Relaxed crystal structures

NiFeInO4 (P21/m), relaxed in r2SCAN+U:
{"group": "P2_1/m", "cell": {"a": 5.863, "b": 3.319, "c": 8.713, "beta": 103.19}, "sites": [["In", "2e", 0.7575, 0.25, 0.0059], ["Ni", "2e", 0.9613, 0.25, 0.6371], ["Fe", "2e", 0.4652, 0.75, 0.6505], ["O", "2e", 0.0378, 0.25, 0.8736], ["O", "2e", 0.5439, 0.75, 0.8794], ["O", "2e", 0.1373, 0.75, 0.609], ["O", "2e", 0.6059, 0.25, 0.6173]]}

NiFeInO4 (Pc), relaxed in r2SCAN+U:
{"group": "Pc", "cell": {"a": 8.624, "b": 3.343, "c": 5.873, "beta": 103.32}, "sites": [["Ni", "2a", 0, 0.2209, 0], ["Fe", "2a", 0.2819, 0.2629, 0.4263], ["In", "2a", 0.6465, 0.2518, 0.2132], ["O", "2a", 0.043, 0.283, 0.3427], ["O", "2a", 0.2691, 0.2388, 0.0883], ["O", "2a", 0.5152, 0.2561, 0.5022], ["O", "2a", 0.7635, 0.2431, 0.9202]]}

LiNiAl2O4 (C2/m), relaxed in r2SCAN+U:
{"group": "C2/m", "cell": {"a": 21.41, "b": 2.815, "c": 4.866, "beta": 103.1}, "sites": [["Li", "2a", 0, 0, 0], ["Li", "2d", 0, 0.5, 0.5], ["Ni", "4i", 0.2499, 0, 0.2109], ["Al", "4i", 0.1136, 0, 0.4473], ["Al", "4i", 0.3871, 0, 0.0537], ["O", "4i", 0.0642, 0, 0.7308], ["O", "4i", 0.1596, 0, 0.1583], ["O", "4i", 0.3402, 0, 0.3391], ["O", "4i", 0.4353, 0, 0.7681]]}

KY2NiO4 (C2/m), relaxed in r2SCAN+U:
{"group": "C2/m", "cell": {"a": 6.039, "b": 3.503, "c": 11.873, "beta": 91.08}, "sites": [["K", "2a", 0, 0, 0], ["Y", "4i", 0.3433, 0, 0.26], ["Ni", "2c", 0, 0, 0.5], ["O", "4i", 0.0125, 0, 0.3468], ["O", "4i", 0.3274, 0, 0.8366]]}

Li2NiAlCrO5 (R3m), relaxed in r2SCAN+U:
{"group": "R3m", "cell": {"a": 2.878, "c": 36.26}, "sites": [["Cr", "3a", 0, 0, 0], ["Li", "3a", 0, 0, 0.4023], ["Ni", "3a", 0, 0, 0.7964], ["Al", "3a", 0, 0, 0.2024], ["Li", "3a", 0, 0, 0.6027], ["O", "3a", 0, 0, 0.6959], ["O", "3a", 0, 0, 0.1017], ["O", "3a", 0, 0, 0.5071], ["O", "3a", 0, 0, 0.8951], ["O", "3a", 0, 0, 0.302]]}

Na2NiIn2O5 (R3m), relaxed in r2SCAN+U:
{"group": "R3m", "cell": {"a": 3.203, "c": 39.867}, "sites": [["In", "3a", 0, 0, 0], ["Na", "3a", 0, 0, 0.4028], ["Ni", "3a", 0, 0, 0.7946], ["In", "3a", 0, 0, 0.1959], ["Na", "3a", 0, 0, 0.5987], ["O", "3a", 0, 0, 0.6957], ["O", "3a", 0, 0, 0.1075], ["O", "3a", 0, 0, 0.4992], ["O", "3a", 0, 0, 0.8915], ["O", "3a", 0, 0, 0.3031]]}

NiFeInO4 (R3m), relaxed in r2SCAN+U:
{"group": "R3m", "cell": {"a": 3.249, "c": 25.795}, "sites": [["Fe", "3a", 0, 0, 0], ["Ni", "3a", 0, 0, 0.7733], ["In", "3a", 0, 0, 0.209], ["O", "3a", 0, 0, 0.0753], ["O", "3a", 0, 0, 0.4934], ["O", "3a", 0, 0, 0.9149], ["O", "3a", 0, 0, 0.6602]]}

AgNiFeSnO5 (Pmn21), relaxed in r2SCAN+U:
{"group": "Pmn2_1", "cell": {"a": 3.213, "b": 12.374, "c": 5.521}, "sites": [["Fe", "2a", 0, 0.9883, 0], ["Ag", "2a", 0, 0.5034, 0.6647], ["Ni", "2a", 0, 0.2511, 0.3303], ["Sn", "2a", 0, 0.7514, 0.3346], ["O", "2a", 0, 1.0003, 0.3302], ["O", "2a", 0, 0.1643, 0.9899], ["O", "2a", 0, 0.8301, 0.0041], ["O", "2a", 0, 0.3335, 0.6716], ["O", "2a", 0, 0.6712, 0.6602]]}

NiFe2SnO6 (Pnnm), relaxed in r2SCAN+U:
{"group": "Pnnm", "cell": {"a": 5.611, "b": 12.191, "c": 3.252}, "sites": [["Ni", "2a", 0, 0, 0], ["Sn", "2c", 0, 0.5, 0], ["Fe", "4g", 0.6692, 0.7414, 0], ["O", "4g", 0.9987, 0.7502, 0], ["O", "4g", 0.6581, 0.9157, 0], ["O", "4g", 0.673, 0.5799, 0]]}

AgNiFeTiO5 (Pmn21), relaxed in r2SCAN+U:
{"group": "Pmn2_1", "cell": {"a": 3.035, "b": 13.442, "c": 5.238}, "sites": [["Fe", "2a", 0, 0.947, 0], ["Ag", "2a", 0, 0.4993, 0.6725], ["Ni", "2a", 0, 0.2702, 0.3462], ["Ti", "2a", 0, 0.7329, 0.3637], ["O", "2a", 0, 1.0062, 0.322], ["O", "2a", 0, 0.1949, 0.9898], ["O", "2a", 0, 0.8106, 0.0201], ["O", "2a", 0, 0.344, 0.6886], ["O", "2a", 0, 0.6544, 0.6659]]}

AgNiFeHfO5 (Pmn21), relaxed in r2SCAN+U:
{"group": "Pmn2_1", "cell": {"a": 3.242, "b": 12.359, "c": 5.52}, "sites": [["Fe", "2a", 0, 0.9868, 0], ["Ag", "2a", 0, 0.5019, 0.6781], ["Ni", "2a", 0, 0.2524, 0.339], ["Hf", "2a", 0, 0.7534, 0.3459], ["O", "2a", 0, 0.9962, 0.333], ["O", "2a", 0, 0.1639, 0.9963], ["O", "2a", 0, 0.8307, 0.0027], ["O", "2a", 0, 0.3324, 0.6855], ["O", "2a", 0, 0.6692, 0.6693]]}

CuNiFeSnO5 (Pmn21), relaxed in r2SCAN+U:
{"group": "Pmn2_1", "cell": {"a": 3.219, "b": 11.843, "c": 5.528}, "sites": [["Fe", "2a", 0, 0.988, 0], ["Cu", "2a", 0, 0.5032, 0.6647], ["Ni", "2a", 0, 0.262, 0.3304], ["Sn", "2a", 0, 0.7407, 0.3344], ["O", "2a", 0, 0.0003, 0.3304], ["O", "2a", 0, 0.1717, 0.9897], ["O", "2a", 0, 0.8227, 0.0042], ["O", "2a", 0, 0.3478, 0.6711], ["O", "2a", 0, 0.6571, 0.6602]]}

AgNiFeSnO5 (Pca21), relaxed in r2SCAN+U:
{"group": "Pca2_1", "cell": {"a": 6.393, "b": 12.381, "c": 5.545}, "sites": [["Fe", "4a", 0.1272, 0.0096, 0], ["Ag", "4a", 0.125, 0.4983, 0.6685], ["Ni", "4a", 0.1285, 0.2513, 0.3356], ["Sn", "4a", 0.6185, 0.2483, 0.3328], ["O", "4a", 0.1199, -0.0014, 0.3349], ["O", "4a", 0.1252, 0.1678, 1.0008], ["O", "4a", 0.6331, 0.166, 0.002], ["O", "4a", 0.1217, 0.3307, 0.6698], ["O", "4a", 0.6306, 0.3318, 0.6654]]}

AgNiFeSnO5 (Cmc21), relaxed in r2SCAN+U:
{"group": "Cmc2_1", "cell": {"a": 3.053, "b": 10.2, "c": 13.097}, "sites": [["Ni", "4a", 0, 0.0058, 0], ["Fe", "4a", 0, 0.2727, 0.1132], ["Sn", "4a", 0, 0.2671, 0.3881], ["Ag", "4a", 0, 0.5186, 0.2371], ["O", "4a", 0, 0.1981, 0.2451], ["O", "4a", 0, 0.3543, 0.5384], ["O", "4a", 0, 0.3555, 0.9465], ["O", "4a", 0, 0.1086, 0.6209], ["O", "4a", 0, 0.101, 0.8669]]}
